Relaxed point defects in Ba6Mg19Al4 (I4/mmm)

Each is one defect in a periodic cell, named by the atoms that it adds and removes. Nearby atoms may have rearranged, and its site needn't be the most stable one. Unless it was free, the lattice is the bulk crystal's, which may come from another functional.

One interstitial H atom (Al8Ba12HMg38, net moment 1.1 μB), relaxed in r2SCAN with the lattice free:
59
Lattice="-10.3913 0 0 0 -10.3913 0 0 0 15.1449" pbc="T T T"
Mg -5.229 -7.712 1.971
Mg -7.754 -5.186 1.971
Mg -2.703 -5.186 1.971
Mg -5.229 -2.66 1.971
Mg -6.768 -10.382 2.687
Mg -3.69 -10.382 2.687
Mg -0.033 -6.725 2.687
Mg -0.033 -3.647 2.687
Ba -0.033 -10.382 2.914
Al -7.829 -7.786 3.77
Al -2.629 -7.786 3.77
Al -7.829 -2.586 3.77
Al -2.629 -2.586 3.77
Ba -5.229 -5.186 4.553
Mg -5.229 -8.835 4.869
Mg -8.878 -5.186 4.869
Mg -1.58 -5.186 4.869
Mg -5.229 -1.537 4.869
Mg -7.914 -10.382 5.546
Mg -2.543 -10.382 5.546
Mg -0.033 -7.872 5.546
Mg -0.033 -2.501 5.546
Mg -5.229 -10.382 7.568
Mg -0.033 -10.382 7.568
Ba -7.483 -7.44 7.568
Ba -2.975 -7.44 7.568
Mg -0.033 -5.186 7.568
Ba -7.483 -2.932 7.568
Ba -2.975 -2.932 7.568
Mg -7.914 -10.382 9.59
Mg -2.543 -10.382 9.59
Mg -0.033 -7.872 9.59
Mg -0.033 -2.501 9.59
Mg -5.229 -8.835 10.267
Mg -8.878 -5.186 10.267
Mg -1.58 -5.186 10.267
Mg -5.229 -1.537 10.267
Ba -5.229 -5.186 10.583
Al -7.829 -7.786 11.366
Al -2.629 -7.786 11.366
Al -7.829 -2.586 11.366
Al -2.629 -2.586 11.366
Ba -0.033 -10.382 12.222
Mg -6.768 -10.382 12.449
Mg -3.69 -10.382 12.449
Mg -0.033 -6.725 12.449
Mg -0.033 -3.647 12.449
Mg -5.229 -7.712 13.165
Mg -7.754 -5.186 13.165
Mg -2.703 -5.186 13.165
Mg -5.229 -2.66 13.165
Mg -5.229 -10.382 15.14
H -0.033 -10.382 15.14
Ba -8.235 -8.192 15.14
Ba -2.223 -8.192 15.14
Mg -5.229 -5.186 15.14
Mg -0.033 -5.186 15.14
Ba -8.235 -2.18 15.14
Ba -2.223 -2.18 15.14
